Relaxed surfaces of ThSnIr (P-62m)

Miller indices refer to the conventional cell with roughly a = 7.5 Å, c = 4.1 Å. A slab's termination, or an adsorbate's site, needn't be the most stable one. Unless it was free, the lattice is the bulk crystal's, which may come from another functional.

A (11-21) slab (9 Ir, 9 Sn and 9 Th atoms), relaxed in RPBE with the first 14 atoms held:
27
Lattice="8.6905 0 0 -1.3502 8.585 0 0 0 22.6521" pbc="T T F"
Sn 5.473 6.401 6.401
Ir 7.189 8.409 6.815
Sn 2.672 0.613 7.045
Sn 0.191 2.735 7.045
Th 3.425 4.006 7.199
Th 5.999 0.952 7.711
Th 0.009 6.074 7.711
Ir 6.257 4.031 8.031
Ir 3.009 6.808 8.031
Sn 0.157 0.183 9.381
Ir 1.997 2.335 9.373
Th 5.369 6.279 9.874
Sn 4.678 2.916 10.072
Sn 2.154 5.074 10.072
Th 7.929 3.308 10.44
Th 2.035 8.347 10.44
Ir 6.346 0.625 10.737
Ir -0.368 6.366 10.737
Ir 4.039 4.723 12.124
Sn 2.154 2.519 12.33
Th 7.336 8.58 12.586
Th 5.372 2.045 13.148
Ir 8.192 2.967 13.15
Sn 6.578 5.266 13.131
Th 1.185 5.625 13.148
Sn 4.18 7.316 13.131
Ir 1.658 8.554 13.15

A (11-21) slab (9 Ir, 9 Sn and 9 Th atoms), relaxed in RPBE with the first 15 atoms held:
27
Lattice="8.6905 0 0 -1.3502 8.585 0 0 0 22.6521" pbc="T T F"
Ir 8.212 2.986 6.934
Ir 1.674 8.576 6.934
Th 5.375 2.057 6.976
Sn 6.581 5.285 6.998
Th 1.197 5.63 6.976
Sn 4.198 7.322 6.998
Th 7.339 8.583 7.545
Sn 2.164 2.531 7.791
Ir 4.046 4.732 8.027
Ir 6.342 0.641 9.373
Ir -0.352 6.365 9.373
Th 7.936 3.295 9.623
Th 2.022 8.352 9.623
Sn 4.678 2.916 10.08
Sn 2.154 5.074 10.08
Th 5.375 6.287 10.237
Sn 0.224 0.262 10.704
Ir 2.018 2.361 10.732
Ir 6.267 4.046 12.104
Ir 3.023 6.82 12.104
Th 6.03 0.966 12.417
Th 0.017 6.107 12.417
Th 3.447 4.032 12.944
Sn 2.697 0.643 13.084
Sn 0.216 2.764 13.084
Ir 7.215 8.438 13.272
Sn 5.497 6.429 13.716

A (11-21) slab with N added as an adsorbate (9 Ir, 1 N, 9 Sn and 9 Th atoms), relaxed in RPBE with the first 15 atoms held:
28
Lattice="8.6905 0 0 -1.3502 8.585 0 0 0 22.6521" pbc="T T F"
Ir 8.212 2.986 6.934
Ir 1.674 8.576 6.934
Th 5.375 2.057 6.976
Sn 6.581 5.285 6.998
Th 1.197 5.63 6.976
Sn 4.198 7.322 6.998
Th 7.339 8.583 7.545
Sn 2.164 2.531 7.791
Ir 4.046 4.732 8.027
Ir 6.342 0.641 9.373
Ir -0.352 6.365 9.373
Th 7.936 3.295 9.623
Th 2.022 8.352 9.623
Sn 4.678 2.916 10.08
Sn 2.154 5.074 10.08
Th 5.39 6.271 10.212
Sn 0.231 0.193 10.718
Ir 1.976 2.335 10.716
Ir 3.106 6.981 12.036
Ir 6.356 4.033 12.056
Th 6.009 0.939 12.386
Th 0.118 6.062 12.594
Sn 0.121 2.713 13.006
Sn 2.681 0.654 13.077
Th 3.288 4.05 13.054
Ir 7.17 8.475 13.312
Sn 5.499 6.425 13.645
N 1.26 4.481 13.714

A (11-21) slab with N added as an adsorbate (9 Ir, 1 N, 9 Sn and 9 Th atoms), relaxed in RPBE with the first 14 atoms held:
28
Lattice="8.6905 0 0 -1.3502 8.585 0 0 0 22.6521" pbc="T T F"
Sn 5.473 6.401 6.401
Ir 7.189 8.409 6.815
Sn 2.672 0.613 7.045
Sn 0.191 2.735 7.045
Th 3.425 4.006 7.199
Th 5.999 0.952 7.711
Th 0.009 6.074 7.711
Ir 6.257 4.031 8.031
Ir 3.009 6.808 8.031
Sn 0.157 0.183 9.381
Ir 1.997 2.335 9.373
Th 5.369 6.279 9.874
Sn 4.678 2.916 10.072
Sn 2.154 5.074 10.072
Th 7.94 3.276 10.425
Th 2.031 8.361 10.489
Ir 6.334 0.649 10.603
Ir -0.355 6.335 10.66
Ir 4.04 4.708 12.08
Sn 2.166 2.556 12.303
Th -1.238 8.496 12.74
Sn 6.531 5.238 13.03
Th 5.442 2.028 13.14
Sn 4.195 7.321 13.052
Ir 3.202 0.218 13.205
Ir 8.141 2.985 13.154
Th 1.11 5.674 13.292
N 0.303 7.559 13.991
